Relaxed structures: P63/mmc Zr(0001) on Pnnm CrB4(101)

10 cells of Zr(0001) on 3 of CrB4(101), with [1-100] along [10-1]; the film is strained by +1.1% and −1.9% in the plane and +0.2% along its normal. The learned potential PET-MAD placed the film on the substrate, for up to three pairs of terminations. DFT then relaxed up to 6 Å on each side of the interface, with the rest of the substrate held and the rest of the film rigid, and the same atoms of each slab alone.

The interface (B120Cr30Zr50), relaxed in r2SCAN+rVV10:
200
Lattice="0 5.4993 0 -16.3548 0 0 0 0 35.84" pbc="T T F"
B -11.844 2.125 6.602
B -6.393 2.125 6.602
B -0.941 2.125 6.602
B -12.683 4.875 6.605
B -7.232 4.875 6.605
B -1.78 4.875 6.605
B -15.674 2.382 6.769
B -10.222 2.382 6.769
B -4.771 2.382 6.769
B -14.303 5.134 6.771
B -8.852 5.134 6.771
B -3.4 5.134 6.771
Cr -10.903 0.33 7.082
Cr -5.451 0.33 7.082
Cr 0 0.33 7.082
Cr -13.623 3.079 7.08
Cr -8.172 3.079 7.08
Cr -2.72 3.079 7.08
B -12.902 0.982 7.285
B -7.45 0.982 7.285
B -1.999 0.982 7.285
B -11.627 3.733 7.284
B -6.175 3.733 7.284
B -0.724 3.733 7.284
B -14.6 1.247 7.45
B -9.148 1.247 7.45
B -3.697 1.247 7.45
B -15.379 3.998 7.451
B -9.928 3.998 7.451
B -4.476 3.998 7.451
B -11.89 0.709 8.851
B -6.439 0.709 8.851
B -0.987 0.709 8.851
B -12.64 3.457 8.85
B -7.188 3.457 8.85
B -1.737 3.457 8.85
B -15.648 1 9.021
B -10.196 1 9.021
B -4.745 1 9.021
B -14.333 3.751 9.022
B -8.881 3.751 9.022
B -3.43 3.751 9.022
Cr -13.627 1.657 9.435
Cr -8.175 1.657 9.435
Cr -2.724 1.657 9.435
Cr -10.904 4.406 9.436
Cr -5.453 4.406 9.436
Cr -0.001 4.406 9.436
B -11.615 2.298 9.816
B -6.164 2.298 9.816
B -0.712 2.298 9.816
B -12.917 5.049 9.816
B -7.466 5.049 9.816
B -2.014 5.049 9.816
B -15.372 2.567 9.966
B -9.92 2.567 9.966
B -4.468 2.567 9.966
B -14.612 5.315 9.965
B -9.16 5.315 9.965
B -3.708 5.315 9.965
B -12.647 2.036 11.286
B -7.195 2.036 11.286
B -1.744 2.036 11.286
B -11.885 4.786 11.286
B -6.434 4.786 11.286
B -0.982 4.786 11.286
B -14.346 2.287 11.438
B -8.895 2.287 11.438
B -3.443 2.287 11.438
B -15.637 5.036 11.438
B -10.186 5.036 11.438
B -4.734 5.036 11.438
Cr -13.629 0.194 11.835
Cr -8.177 0.194 11.835
Cr -2.726 0.194 11.835
Cr -10.903 2.944 11.835
Cr -5.452 2.944 11.835
Cr 0 2.944 11.835
B -11.621 0.851 12.232
B -6.169 0.851 12.232
B -0.717 0.851 12.232
B -12.912 3.601 12.232
B -7.46 3.601 12.232
B -2.009 3.601 12.232
B -15.373 1.102 12.384
B -9.921 1.102 12.384
B -4.47 1.102 12.384
B -14.611 3.852 12.384
B -9.16 3.852 12.384
B -3.708 3.852 12.384
B -12.662 0.585 13.736
B -7.196 0.557 13.725
B -1.764 0.612 13.738
B -6.433 3.307 13.725
B -0.967 3.335 13.736
B -11.865 3.361 13.737
B -14.379 0.75 13.847
B -15.605 3.5 13.847
B -8.899 0.8 13.863
B -3.469 0.807 13.856
B -4.73 3.55 13.863
B -10.16 3.557 13.856
Cr -16.335 1.464 14.262
Cr -10.896 1.485 14.263
Cr -5.458 1.465 14.255
Cr -13.649 4.213 14.262
Cr -8.171 4.215 14.255
Cr -2.732 4.235 14.263
B -7.446 2.129 14.679
B -12.846 2.184 14.677
B -1.969 2.178 14.693
B -11.66 4.927 14.693
B -6.183 4.879 14.679
B -0.783 4.934 14.678
B -14.541 2.319 14.776
B -9.135 2.386 14.793
B -3.7 2.385 14.818
B -15.443 5.069 14.776
B -9.928 5.135 14.818
B -4.494 5.136 14.793
B -6.457 1.828 16.195
B -11.825 1.945 16.172
B -7.172 4.578 16.195
B -1.804 4.695 16.172
B -15.421 1.862 16.253
B -10.089 2.045 16.251
B -0.781 2.067 16.319
B -14.563 4.612 16.253
B -12.848 4.816 16.319
B -3.54 4.794 16.251
B -4.745 2.134 16.353
B -8.883 4.884 16.353
Cr -10.902 0.062 16.626
Cr -2.727 2.811 16.627
Cr -5.413 0.047 16.681
Cr -0.029 0.027 16.671
Cr -13.6 2.777 16.672
Cr -8.216 2.797 16.681
B -1.923 0.855 16.949
B -11.706 3.605 16.948
B -7.497 0.54 17.134
B -3.588 0.942 17.074
B -6.132 3.29 17.134
B -10.041 3.692 17.074
B -14.366 0.581 17.199
B -15.618 3.33 17.198
B -12.701 0.92 17.294
B -9.133 0.963 17.324
B -4.496 3.713 17.324
B -0.928 3.669 17.294
Zr -10.911 1.972 18.736
Zr -2.717 4.722 18.736
Zr -1.075 1.979 19.036
Zr -12.552 4.728 19.036
Zr -7.55 1.937 19.119
Zr -4.391 2.03 19.106
Zr -6.077 4.687 19.12
Zr -9.236 4.78 19.106
Zr -14.245 1.938 19.159
Zr -15.736 4.688 19.158
Zr -12.477 1.088 21.617
Zr -9.299 1.125 21.643
Zr -2.715 1.051 21.59
Zr -10.912 3.801 21.59
Zr -1.149 3.838 21.616
Zr -4.328 3.875 21.643
Zr -5.982 1.135 21.662
Zr -15.855 1.155 21.661
Zr -14.127 3.905 21.661
Zr -7.645 3.885 21.662
Zr -14.172 1.977 24.212
Zr -10.901 1.977 24.212
Zr -7.63 1.977 24.212
Zr -4.359 1.977 24.212
Zr -1.088 1.977 24.212
Zr -15.807 4.727 24.212
Zr -12.537 4.727 24.212
Zr -9.266 4.727 24.212
Zr -5.995 4.727 24.212
Zr -2.724 4.727 24.212
Zr -15.809 1.113 26.823
Zr -12.538 1.113 26.823
Zr -9.267 1.113 26.823
Zr -5.996 1.113 26.823
Zr -2.725 1.113 26.823
Zr -14.173 3.862 26.823
Zr -10.902 3.862 26.823
Zr -7.631 3.862 26.823
Zr -4.36 3.862 26.823
Zr -1.089 3.862 26.823
Zr -14.187 1.973 29.254
Zr -10.916 1.973 29.254
Zr -7.645 1.973 29.254
Zr -4.374 1.973 29.254
Zr -1.103 1.973 29.254
Zr -15.822 4.723 29.254
Zr -12.551 4.723 29.254
Zr -9.28 4.723 29.254
Zr -6.009 4.723 29.254
Zr -2.738 4.723 29.254

The strained slab of P63/mmc Zr(0001) alone (Zr50), relaxed in r2SCAN+rVV10:
50
Lattice="0 5.4993 0 -16.3548 0 0 0 0 24" pbc="T T F"
Zr -14.165 1.988 6.96
Zr -10.898 1.989 6.96
Zr -7.627 1.994 6.956
Zr -4.354 1.993 6.958
Zr -1.074 1.994 6.957
Zr -15.804 4.73 6.968
Zr -12.53 4.73 6.967
Zr -9.257 4.725 6.969
Zr -5.991 4.721 6.969
Zr -2.717 4.72 6.97
Zr -15.799 1.133 9.377
Zr -12.53 1.132 9.378
Zr -9.258 1.133 9.373
Zr -5.988 1.132 9.369
Zr -2.714 1.134 9.368
Zr -14.165 3.883 9.379
Zr -10.895 3.883 9.383
Zr -7.623 3.881 9.388
Zr -4.353 3.884 9.388
Zr -1.08 3.883 9.387
Zr -14.158 1.97 12.008
Zr -10.887 1.97 12.008
Zr -7.616 1.97 12.008
Zr -4.345 1.97 12.008
Zr -1.074 1.97 12.008
Zr -15.794 4.719 12.008
Zr -12.523 4.719 12.008
Zr -9.252 4.719 12.008
Zr -5.981 4.719 12.008
Zr -2.71 4.719 12.008
Zr -15.795 1.105 14.619
Zr -12.524 1.105 14.619
Zr -9.253 1.105 14.619
Zr -5.982 1.105 14.619
Zr -2.711 1.105 14.619
Zr -14.159 3.855 14.619
Zr -10.888 3.855 14.619
Zr -7.617 3.855 14.619
Zr -4.346 3.855 14.619
Zr -1.075 3.855 14.619
Zr -14.173 1.966 17.05
Zr -10.902 1.966 17.05
Zr -7.631 1.966 17.05
Zr -4.36 1.966 17.05
Zr -1.089 1.966 17.05
Zr -15.808 4.715 17.05
Zr -12.537 4.715 17.05
Zr -9.266 4.715 17.05
Zr -5.995 4.715 17.05
Zr -2.724 4.715 17.05
